Relaxed structures from a DFT study of interstitial H near the interface of amorphous Al2O3 on amorphous InGaZnO4

They can include metastable forms and reference structures, such as a clean host or a free molecule. Learned potentials proposed many of the starting structures, and made any amorphous part.

A periodic cell (Al52Ga20HIn20O158Zn20, charge +1), relaxed in r2SCAN:
271
Lattice="11 0 0 0 11 0 0 0 25.6374" pbc="T T T"
O 0.321 9.886 0.206
Ga 8.321 3.769 0.291
O 7.609 9.497 0.273
In 2.606 3.937 0.509
Zn 6.828 0.253 0.562
Zn 3.596 0.525 0.68
O 5.743 7.19 0.66
In 9.495 9.026 0.894
Ga 5.716 5.3 1.094
O 9.026 5.349 1.078
In 3.622 7.519 1.085
O 1.41 7.694 1.102
O 5.857 3.234 1.179
In 0.013 6.103 1.158
O 3.859 5.395 1.341
O 3.056 2.183 1.636
O 9.04 2.664 1.6
Zn 10.957 2.852 1.632
O 3.371 9.757 1.556
O 0.311 0.908 1.715
Zn 1.505 9.604 1.822
O 5.663 0.327 2.154
O 0.926 4.414 2.19
O 9.673 7.624 2.542
Ga 5.824 2.092 2.568
O 8.891 10.332 2.767
O 6.428 5.574 2.877
Zn 8.463 5.809 2.915
O 4.395 7.731 3.109
Ga 10.52 0.277 3.218
H 8.899 9.456 3.197
Ga 2.899 2.008 3.441
In 4.422 9.914 3.402
Zn 8.843 2.867 3.507
O 0.516 9.696 3.528
O 1.149 6.675 3.657
O 7.165 1.983 3.842
O 4.637 2.681 3.897
Zn 5.017 4.718 3.989
Ga 1.353 4.816 3.975
Ga 10.85 7.918 3.971
O 2.993 0.316 4.1
O 9.291 4.566 4.23
Zn 2.968 7.099 4.302
In 6.119 7.392 4.317
O 10.04 1.493 4.448
O 1.661 2.938 4.382
O 6.219 9.494 4.378
In 7.566 0.055 4.59
O 3.215 5.157 4.577
O 7.997 6.977 5.044
Zn 1.752 10.145 5.046
O 3.093 8.799 5.175
O 6.182 4.225 5.533
Ga 5.688 2.436 5.556
Zn 0.088 2.763 5.662
O 10.737 8.061 5.761
O 8.959 10.169 5.837
O 0.793 4.816 5.855
In 8.266 5.032 5.951
O 5.139 6.807 6.115
O 6.667 1.037 6.204
In 2.744 3.985 6.363
O 4.102 2.281 6.58
Zn 0.318 6.45 6.726
In 8.764 8.233 6.712
O 1.016 10.663 6.771
In 4 8.268 6.988
Zn 2.757 0.854 7.137
O 9.72 2.498 7.133
In 9.974 0.378 7.206
O 1.464 2.469 7.188
Zn 5.64 5.353 7.383
O 9.44 6.256 7.393
O 4.221 10.358 7.414
O 1.854 7.531 7.593
O 7.441 4.435 7.784
O 7.015 8.8 7.819
Ga 0.934 9.128 7.836
In 6.36 10.837 7.879
O 3.961 4.485 7.998
O 10.192 8.937 8.447
In 8.023 2.563 8.546
O 8.354 0.363 8.563
Ga 4.329 2.705 8.553
O 6.004 1.92 8.706
In 0.225 3.063 8.792
Zn 8.528 5.537 9.027
O 3.281 1.149 9.117
O 4.232 8.268 9.111
O 10.863 0.99 9.306
O 5.934 6.055 9.284
O 1.958 9.682 9.349
Ga 3.86 10.152 9.327
O 9.442 3.85 9.646
Zn 2.261 7.511 9.577
In 6.334 8.104 9.678
Zn 1.578 0.483 9.992
O 1.645 3.917 10.011
O 5.635 10.42 9.98
Ga 9.995 7.974 10.071
O 8.326 7.108 10.207
O 4.479 3.398 10.397
Ga 4.692 5.26 10.364
O 0.464 6.942 10.369
In 9.305 0.246 10.545
Zn 5.954 1.464 10.62
O 7.893 1.802 10.716
O 3.183 6.357 10.792
Ga 2.812 3.006 11.196
O 9.758 9.377 11.295
O 2.065 1.388 11.585
In 1.191 5.359 11.62
In 9.143 3.105 11.715
O 3.429 9.349 11.774
O 5.412 5.902 12.03
Zn 7.495 6.398 11.987
Ga 4.234 7.492 11.972
O 5.941 8.426 11.983
O 5.135 1.24 12.308
O 10.973 3.677 12.292
Zn 5.091 10.316 12.277
O 10.065 1.027 12.476
O 8.104 4.689 12.472
O 2.787 4.193 12.576
Ga 0.872 1.247 12.947
Ga 9.822 8.938 13.106
O 8.321 7.79 13.253
Ga 2.314 9.134 13.27
Zn 4.331 4.859 13.437
O 0.564 8.293 13.398
O 3.249 7.375 13.491
O 0.551 5.641 13.638
Ga 5.943 2.032 13.71
O 7.808 2.216 13.761
Ga 6.706 8.466 13.812
O 1.518 10.762 13.829
O 5.873 3.839 14.027
Al 0.058 4.015 14.096
Al 7.726 4.108 14.093
O 6.284 10.226 14.053
O 0.801 2.396 14.336
Al 0.649 7.016 14.644
O 9.528 10.006 14.571
In 9.309 1.117 14.788
O 9.413 3.834 14.856
O 7.448 5.621 15.062
O 3.114 9.269 15.07
O 5.723 7.637 15.23
O 4.12 5.718 15.322
Al 3.64 7.54 15.31
O 5.34 1.47 15.4
O 10.21 7.291 15.61
Al 1.933 10.472 15.576
O 1.977 6.798 15.735
Al 6.198 10.946 15.67
O 3.062 3.403 15.773
Al 5.81 5.737 15.842
O 0.68 4.269 15.992
Al 8.65 6.532 16.042
Al 1.391 2.52 16.058
Al 2.457 5.062 16.052
Al 9.829 9.033 16.069
O 7.842 0.332 16.222
O 2.243 1.008 16.281
O 8.176 8.291 16.327
O 0.484 9.705 16.34
Al 4.592 2.79 16.4
O 10.506 1.893 16.499
Al 9.784 3.592 16.673
O 5.725 4.143 16.781
O 5.535 9.773 16.792
Al 6.516 8.249 16.941
O 8.055 2.846 17.237
O 8.929 5.183 17.192
O 3.957 7.689 17.276
O 6.646 6.425 17.38
Al 7.265 4.368 17.623
O 2.744 10.199 17.711
Al 7.893 1.185 17.773
O 2.516 5.221 17.826
Al 4.192 9.333 17.842
O 4.284 1.973 17.919
O 1.536 2.605 18.029
Al 2.636 1.076 18.125
Al 1.004 9.616 18.05
Al 2.727 6.891 18.308
O 10.325 3.545 18.48
O 1.376 7.978 18.537
O 10.182 9.125 18.506
O 6.476 0.564 18.635
Al 10.879 1.813 18.621
Al 1.162 4.322 18.641
O 6.757 8.534 18.716
O 0.862 0.23 18.811
O 9.312 0.848 18.76
O 0.133 5.775 18.873
Al 9.466 5.08 19.195
Al 7.215 6.82 19.153
O 7.476 4.781 19.331
O 8.955 6.869 19.324
Al 10.706 7.469 19.25
Al 5.115 1.554 19.459
O 4.562 9.373 19.628
Al 9.486 10.324 19.632
Al 6.386 10.007 19.782
O 3.331 0.928 19.88
O 3.459 6.762 19.921
O 1.887 4.257 20.337
O 0.455 1.938 20.429
O 6.002 2.838 20.433
O 5.96 6.423 20.354
O 8.002 10.196 20.497
Al 0.984 0.221 20.695
Al 4.849 7.792 20.728
Al 6.169 4.656 20.785
O 2.079 9.775 20.83
O 5.573 0.392 20.872
O 9.793 4.716 20.913
Al 3.756 10.508 20.918
Al 2.962 5.495 21.04
O 0.121 7.497 20.982
O 10.458 10.378 21.061
Al 1.313 3.005 21.469
O 6.2 8.814 21.466
O 4.389 4.603 21.625
Al 1.685 8.183 21.746
Al 6.613 1.7 21.796
Al 0.073 5.789 21.776
O 3.624 8.231 22.004
O 1.83 6.285 22.141
Al 7.609 9.636 22.12
O 8.289 2.355 22.234
O 7.218 4.873 22.294
Al 8.905 4.203 22.37
O 1.009 0.492 22.521
O 2.707 2.473 22.505
O 0.432 3.966 22.629
O 3.863 10.929 22.729
Al 10.632 10.248 22.846
Al 4.153 3.404 22.909
O 7.011 0.124 22.994
O 9.078 9.084 22.977
O 5.634 2.452 23.101
O 9.795 5.93 23.052
Al 2.482 0.864 23.304
O 0.801 8.87 23.251
O 5.072 6.448 23.614
Al 4.186 7.91 23.623
Al 6.622 5.766 23.712
Al 9.306 7.455 23.708
Al 5.355 10.829 23.678
Al 8.706 1.716 23.854
O 10.002 0.515 24.182
O 9.327 3.541 24.207
O 7.624 7.178 24.209
Al 0.122 3.91 24.327
O 5.4 9.139 24.251
O 4.082 3.513 24.681
O 2.874 8.031 24.758
O 2.164 0.53 24.968
Al 5.727 2.673 24.998
Al 1.105 8.366 24.967
O 5.169 0.84 25.134
O 6.728 4.617 25.105
O 7.497 1.949 25.156
O 1.036 5.116 25.208
O 10.329 7.619 25.16
Al 6.591 8.231 25.207
O 0.575 2.553 25.353
Al 0.451 0.73 25.48

A periodic cell (Al52Ga20HIn20O158Zn20, charge +1), relaxed in r2SCAN:
271
Lattice="11 0 0 0 11 0 0 0 25.6374" pbc="T T T"
Ga 8.289 3.692 0.248
O 7.582 9.453 0.264
O 0.265 9.914 0.255
In 2.562 3.928 0.479
Zn 6.873 0.209 0.621
Zn 3.557 0.54 0.652
O 5.711 7.159 0.661
O 8.993 5.307 0.935
Ga 5.666 5.272 1.054
In 10.969 6.127 1.129
In 3.568 7.498 1.06
O 1.38 7.721 1.125
In 9.414 9.055 1.112
O 5.873 3.219 1.187
O 3.822 5.371 1.311
O 3.378 9.795 1.545
O 3.083 2.196 1.618
O 9.044 2.704 1.648
Zn 10.96 2.873 1.634
O 0.39 0.961 1.752
Zn 1.508 9.666 1.808
O 0.899 4.455 2.183
O 5.8 0.278 2.28
Ga 5.885 2.079 2.576
O 9.643 7.458 2.601
O 8.882 10.495 2.618
Zn 8.431 5.51 2.745
O 6.418 5.55 2.868
O 4.316 7.706 3.055
Ga 10.452 0.267 3.161
Ga 2.915 2.004 3.415
In 4.378 9.891 3.408
O 0.511 9.7 3.511
Zn 8.909 2.778 3.577
O 1.185 6.7 3.67
O 7.211 1.983 3.86
O 4.666 2.651 3.884
Ga 1.411 4.852 3.941
Ga 10.877 7.946 3.921
Zn 5.061 4.635 4.025
O 2.988 0.329 4.108
O 9.267 4.556 4.231
In 6.025 7.298 4.231
Zn 2.961 7.112 4.314
In 7.522 10.872 4.291
O 1.715 2.986 4.353
O 6.144 9.346 4.36
H 8.618 7.129 4.505
O 10.156 1.437 4.554
O 3.274 5.172 4.567
Zn 1.726 10.169 5.036
O 7.918 6.955 5.154
O 3.082 8.822 5.155
Ga 5.741 2.355 5.527
Zn 0.172 2.872 5.635
O 6.262 4.156 5.552
O 10.627 8.001 5.703
O 8.858 10.107 5.738
O 0.847 4.863 5.835
O 6.601 0.834 6.011
In 8.377 4.819 6.063
O 5.157 6.803 6.106
In 2.799 4.006 6.346
O 4.135 2.293 6.563
Zn 0.332 6.488 6.717
O 0.933 10.703 6.73
In 9.88 0.555 6.794
In 8.805 8.285 6.841
O 9.658 2.71 7.008
In 3.992 8.279 6.96
Zn 2.767 0.886 7.103
O 1.476 2.507 7.167
Zn 5.668 5.378 7.397
O 9.444 6.217 7.398
O 4.198 10.372 7.367
O 1.813 7.619 7.58
In 6.402 10.822 7.786
O 7.413 4.438 7.871
O 7.033 8.79 7.863
Ga 0.904 9.234 7.886
O 3.993 4.496 7.991
O 8.446 0.419 8.381
Ga 4.38 2.714 8.533
O 10.189 8.895 8.501
O 6.04 1.885 8.644
In 8.054 2.563 8.587
In 0.251 3.105 8.784
O 3.312 1.175 9.093
Zn 8.541 5.535 9.069
O 4.207 8.29 9.079
O 10.915 1.068 9.267
O 5.928 6.102 9.296
Ga 3.867 10.185 9.267
O 1.96 9.746 9.361
Zn 2.274 7.519 9.557
O 9.468 3.839 9.666
In 6.311 8.139 9.717
O 5.657 10.408 9.905
Zn 1.605 0.561 9.987
O 1.682 3.922 10.017
Ga 10.013 7.929 10.116
O 8.337 7.09 10.238
In 9.392 0.207 10.4
O 4.525 3.406 10.379
Ga 4.714 5.27 10.373
O 0.499 6.923 10.385
Zn 5.997 1.364 10.573
O 7.933 1.72 10.662
O 3.203 6.366 10.784
Ga 2.864 3.009 11.19
O 9.76 9.37 11.281
O 2.129 1.394 11.61
In 1.206 5.337 11.634
In 9.161 3.016 11.734
O 3.411 9.341 11.797
O 5.429 5.911 12.047
Zn 7.516 6.364 12.002
Ga 4.223 7.492 11.984
O 5.917 8.45 11.982
O 5.169 1.228 12.273
O 10.985 3.652 12.3
Zn 5.03 10.319 12.342
O 10.096 0.999 12.388
O 8.124 4.642 12.453
O 2.814 4.19 12.576
Ga 0.877 1.245 12.925
Ga 9.806 8.959 13.095
O 8.31 7.796 13.243
Ga 2.285 9.119 13.276
Zn 4.35 4.858 13.444
O 0.537 8.283 13.402
O 3.229 7.356 13.496
O 0.537 5.624 13.642
Ga 5.959 2.012 13.693
O 7.831 2.188 13.734
Ga 6.693 8.461 13.807
O 1.501 10.755 13.828
O 5.888 3.816 14.013
Al 0.043 3.997 14.103
Al 7.73 4.096 14.082
O 6.258 10.218 14.064
O 0.737 2.349 14.354
Al 0.626 7.002 14.646
O 9.515 10.014 14.568
In 9.321 1.121 14.813
O 9.398 3.813 14.869
O 7.441 5.617 15.046
O 3.09 9.254 15.072
O 5.71 7.63 15.227
O 4.112 5.705 15.325
Al 3.62 7.527 15.312
O 5.334 1.466 15.384
O 10.189 7.281 15.613
Al 1.912 10.463 15.577
O 1.959 6.783 15.732
Al 6.184 10.942 15.68
O 3.044 3.39 15.767
Al 5.805 5.732 15.839
O 0.666 4.254 15.988
Al 1.371 2.506 16.068
Al 2.442 5.05 16.052
Al 8.627 6.526 16.051
Al 9.811 9.026 16.059
O 7.83 0.328 16.227
O 2.225 0.997 16.284
O 8.158 8.292 16.323
O 0.46 9.699 16.345
Al 4.578 2.779 16.392
O 10.492 1.885 16.534
Al 9.767 3.585 16.69
O 5.716 4.133 16.773
O 5.514 9.767 16.796
Al 6.499 8.245 16.941
O 8.041 2.833 17.249
O 8.91 5.171 17.193
O 3.94 7.677 17.278
O 6.641 6.419 17.372
Al 7.25 4.354 17.628
O 2.723 10.186 17.711
Al 7.876 1.172 17.785
O 2.498 5.211 17.826
Al 4.172 9.322 17.847
O 4.269 1.958 17.91
O 1.522 2.598 18.035
Al 2.617 1.063 18.13
Al 0.981 9.607 18.058
Al 2.71 6.88 18.315
O 10.307 3.541 18.497
O 1.359 7.968 18.54
O 10.168 9.116 18.523
O 6.457 0.55 18.639
Al 10.86 1.803 18.626
Al 1.15 4.314 18.653
O 6.738 8.524 18.716
O 0.847 0.223 18.817
O 9.293 0.836 18.773
O 0.117 5.765 18.888
Al 9.45 5.074 19.213
Al 7.197 6.812 19.157
O 7.455 4.77 19.334
O 8.937 6.859 19.325
Al 10.691 7.461 19.263
Al 5.091 1.537 19.456
O 4.54 9.359 19.632
Al 9.462 10.311 19.644
Al 6.365 9.99 19.791
O 3.322 0.911 19.879
O 3.441 6.749 19.929
O 1.882 4.246 20.339
O 0.435 1.933 20.434
O 5.967 2.826 20.431
O 5.936 6.412 20.351
O 7.978 10.182 20.507
Al 0.955 0.213 20.706
Al 4.825 7.781 20.736
Al 6.139 4.644 20.781
O 2.054 9.772 20.843
O 5.553 0.375 20.877
O 9.761 4.728 20.94
Al 3.738 10.493 20.933
O 0.098 7.494 20.995
Al 2.941 5.489 21.054
O 10.43 10.372 21.073
Al 1.296 3.002 21.471
O 6.178 8.8 21.469
O 4.369 4.591 21.636
Al 6.579 1.68 21.788
Al 0.046 5.797 21.813
Al 1.654 8.182 21.767
O 3.598 8.24 22.007
Al 7.587 9.616 22.132
O 8.25 2.335 22.21
O 1.813 6.289 22.151
O 7.183 4.86 22.29
Al 8.86 4.179 22.371
O 0.985 0.481 22.523
O 2.688 2.458 22.498
O 0.433 3.978 22.628
O 3.853 10.929 22.75
Al 4.135 3.379 22.909
Al 10.597 10.24 22.86
O 7 0.114 23.011
O 9.05 9.069 22.988
O 5.608 2.414 23.11
O 9.794 5.941 23.106
Al 2.455 0.855 23.301
O 0.757 8.866 23.276
O 5.02 6.442 23.619
Al 4.142 7.913 23.632
Al 6.573 5.755 23.7
Al 5.345 10.825 23.712
Al 8.668 1.673 23.821
Al 9.273 7.461 23.773
O 9.982 0.513 24.173
O 9.299 3.511 24.164
O 7.576 7.154 24.199
Al 0.08 3.927 24.316
O 5.366 9.126 24.259
O 4.057 3.477 24.681
O 2.82 8.049 24.761
O 2.128 0.538 24.964
Al 5.711 2.656 25.004
Al 1.036 8.407 25.009
O 6.668 4.575 25.07
O 5.188 0.819 25.19
O 7.502 1.939 25.165
O 1.005 5.128 25.198
O 10.257 7.67 25.246
Al 6.559 8.207 25.21
O 0.543 2.569 25.349
Al 0.419 0.738 25.5

A periodic cell (Al52Ga20HIn20O158Zn20, charge +1), relaxed in r2SCAN:
271
Lattice="11 0 0 0 11 0 0 0 25.6374" pbc="T T T"
Ga 8.284 3.764 0.226
O 7.552 9.482 0.261
O 0.313 9.939 0.253
In 2.558 3.915 0.474
Zn 6.821 0.235 0.592
Zn 3.607 0.513 0.69
O 5.697 7.157 0.657
O 8.971 5.413 1
In 9.426 9.209 1.035
Ga 5.641 5.267 1.054
In 10.969 6.112 1.112
In 3.571 7.497 1.095
O 1.343 7.709 1.143
O 5.822 3.218 1.157
O 3.795 5.375 1.315
O 3.369 9.73 1.546
O 3.056 2.191 1.615
O 0.343 0.988 1.739
O 8.992 2.849 1.687
Zn 10.921 2.892 1.651
Zn 1.51 9.639 1.837
O 5.609 0.309 2.141
O 0.873 4.471 2.196
Ga 5.805 2.074 2.546
O 8.884 10.538 2.614
O 9.658 7.709 2.741
Zn 8.333 5.182 2.791
O 6.388 5.484 2.844
O 4.385 7.677 3.098
Ga 10.472 0.272 3.18
H 8.86 7.579 3.305
Ga 2.893 2.013 3.415
In 4.408 9.871 3.398
O 0.554 9.738 3.548
Zn 8.87 2.667 3.636
O 1.168 6.713 3.698
O 7.142 1.906 3.81
O 4.635 2.662 3.883
Zn 5.011 4.657 4.013
Ga 1.36 4.844 3.969
O 3.017 0.324 4.063
Ga 10.977 8.018 4.093
O 9.293 4.434 4.273
Zn 2.996 7.092 4.333
In 6.126 7.316 4.286
O 6.197 9.397 4.327
O 1.671 2.964 4.354
In 7.605 10.886 4.399
O 10.131 1.426 4.545
O 3.225 5.154 4.575
O 8.041 6.984 4.995
Zn 1.799 10.223 5.062
O 3.098 8.815 5.166
Ga 5.737 2.352 5.517
O 6.23 4.159 5.509
Zn 0.12 2.82 5.663
O 0.811 4.826 5.85
O 8.954 10.112 5.786
O 10.808 8.099 5.874
In 8.273 5.033 5.956
O 6.676 0.892 6.074
O 5.152 6.778 6.104
In 2.777 3.968 6.342
O 4.137 2.26 6.558
In 8.776 8.229 6.734
Zn 0.346 6.429 6.778
O 1.008 10.681 6.765
In 9.955 0.432 7.043
In 4.011 8.253 6.98
Zn 2.769 0.86 7.142
O 9.729 2.552 7.115
O 1.489 2.478 7.178
Zn 5.654 5.347 7.398
O 9.445 6.239 7.383
O 4.227 10.349 7.385
O 1.878 7.523 7.602
O 7.44 4.442 7.792
O 7.019 8.771 7.816
Ga 0.909 9.115 7.793
In 6.393 10.814 7.814
O 3.98 4.471 7.979
O 8.394 0.37 8.483
In 8.046 2.564 8.543
Ga 4.365 2.696 8.53
O 10.191 8.902 8.467
O 6.034 1.895 8.653
In 0.239 3.056 8.79
Zn 8.533 5.529 9.036
O 3.307 1.146 9.113
O 4.243 8.268 9.102
O 10.892 0.998 9.277
O 5.936 6.057 9.296
O 1.966 9.677 9.312
Ga 3.875 10.154 9.289
Zn 2.267 7.534 9.587
O 9.453 3.846 9.652
In 6.337 8.109 9.686
O 5.658 10.409 9.94
Zn 1.59 0.465 9.982
O 1.661 3.905 10.008
Ga 10.005 7.951 10.082
O 8.331 7.093 10.216
O 4.504 3.391 10.376
Ga 4.701 5.255 10.376
O 0.477 6.924 10.378
In 9.34 0.224 10.471
Zn 5.981 1.405 10.58
O 7.911 1.767 10.678
O 3.191 6.356 10.79
Ga 2.839 2.984 11.175
O 9.755 9.369 11.283
O 2.075 1.376 11.578
In 1.201 5.334 11.617
In 9.142 3.067 11.716
O 3.412 9.344 11.777
O 5.415 5.902 12.044
Zn 7.502 6.38 11.989
Ga 4.225 7.488 11.976
O 5.924 8.434 11.981
O 5.15 1.232 12.277
O 10.97 3.662 12.295
Zn 5.064 10.314 12.286
O 10.066 1.015 12.435
O 8.107 4.667 12.465
O 2.803 4.169 12.56
Ga 0.863 1.249 12.928
Ga 9.808 8.943 13.091
O 8.308 7.79 13.248
Ga 2.296 9.13 13.27
Zn 4.329 4.85 13.44
O 0.546 8.288 13.396
O 3.236 7.373 13.494
O 0.56 5.624 13.639
Ga 5.942 2.019 13.693
O 7.81 2.204 13.747
Ga 6.691 8.464 13.805
O 1.498 10.761 13.825
O 5.87 3.824 14.021
Al 0.042 4.005 14.097
Al 7.718 4.1 14.088
O 6.265 10.223 14.055
O 0.759 2.371 14.345
Al 0.636 7.006 14.636
O 9.514 10.01 14.557
In 9.309 1.121 14.791
O 9.398 3.828 14.863
O 7.434 5.618 15.057
O 3.088 9.265 15.074
O 5.711 7.636 15.23
O 4.107 5.713 15.322
Al 3.621 7.538 15.311
O 5.328 1.469 15.386
O 10.192 7.284 15.596
Al 1.905 10.47 15.573
O 1.959 6.794 15.734
Al 6.184 10.946 15.67
O 3.043 3.398 15.77
Al 5.797 5.739 15.841
O 0.662 4.263 15.995
Al 8.634 6.529 16.042
Al 9.812 9.028 16.043
Al 1.369 2.514 16.064
Al 2.44 5.059 16.051
O 7.83 0.333 16.222
O 2.219 1.002 16.285
O 8.165 8.292 16.328
O 0.455 9.706 16.348
Al 4.578 2.787 16.39
O 10.488 1.893 16.52
Al 9.768 3.593 16.683
O 5.711 4.142 16.778
O 5.517 9.775 16.793
Al 6.502 8.252 16.94
O 8.039 2.845 17.245
O 8.913 5.183 17.195
O 3.94 7.689 17.277
O 6.633 6.426 17.378
Al 7.249 4.368 17.625
O 2.723 10.196 17.72
Al 7.879 1.181 17.776
O 2.497 5.222 17.826
Al 4.174 9.333 17.845
O 4.268 1.967 17.909
O 1.519 2.604 18.035
Al 2.617 1.072 18.128
Al 0.979 9.617 18.061
Al 2.71 6.892 18.31
O 10.306 3.549 18.497
O 1.358 7.976 18.54
O 10.174 9.129 18.54
O 6.46 0.561 18.637
Al 10.861 1.813 18.628
Al 1.147 4.324 18.647
O 6.738 8.537 18.716
O 0.845 0.232 18.824
O 9.293 0.849 18.773
O 0.117 5.776 18.895
Al 9.448 5.087 19.209
Al 7.197 6.825 19.155
O 7.456 4.783 19.333
O 8.936 6.872 19.325
Al 10.69 7.474 19.265
Al 5.096 1.551 19.452
O 4.541 9.372 19.635
Al 9.467 10.326 19.649
Al 6.367 10.005 19.787
O 3.321 0.927 19.879
O 3.442 6.765 19.925
O 1.883 4.254 20.333
O 0.434 1.941 20.441
O 5.977 2.84 20.426
O 5.941 6.43 20.358
O 7.98 10.188 20.506
Al 0.955 0.224 20.714
Al 4.824 7.794 20.742
Al 6.143 4.659 20.776
O 2.053 9.781 20.848
O 5.558 0.393 20.876
O 9.753 4.752 20.944
Al 3.734 10.509 20.923
Al 2.939 5.501 21.042
O 0.096 7.512 20.998
O 10.427 10.393 21.087
Al 1.3 3.014 21.466
O 6.173 8.819 21.48
O 4.37 4.607 21.619
Al 6.583 1.698 21.785
Al 0.04 5.816 21.811
Al 1.655 8.19 21.768
O 3.592 8.234 22.018
O 1.809 6.291 22.145
Al 7.592 9.628 22.13
O 8.261 2.345 22.222
O 7.19 4.872 22.29
Al 8.861 4.18 22.367
O 0.992 0.487 22.541
O 2.692 2.473 22.496
O 0.419 3.979 22.62
O 3.849 10.932 22.733
Al 4.137 3.404 22.898
Al 10.604 10.252 22.87
O 7.003 0.126 23.01
O 9.052 9.091 23
O 5.62 2.454 23.097
O 9.813 5.968 23.126
Al 2.47 0.87 23.309
O 0.754 8.865 23.287
O 5.018 6.436 23.618
Al 4.129 7.9 23.644
Al 6.577 5.77 23.696
Al 5.34 10.81 23.684
Al 8.663 1.676 23.837
Al 9.271 7.483 23.784
O 9.985 0.523 24.199
O 9.298 3.54 24.18
O 7.572 7.174 24.196
Al 0.085 3.941 24.308
O 5.35 9.123 24.261
O 4.056 3.505 24.667
O 2.813 8.027 24.782
O 2.163 0.572 24.98
Al 5.699 2.657 24.988
Al 1.043 8.407 25.018
O 5.17 0.833 25.13
O 6.687 4.605 25.078
O 7.5 1.956 25.173
O 1.006 5.143 25.188
Al 6.546 8.212 25.215
O 10.229 7.715 25.281
O 0.546 2.597 25.358
Al 0.456 0.769 25.506
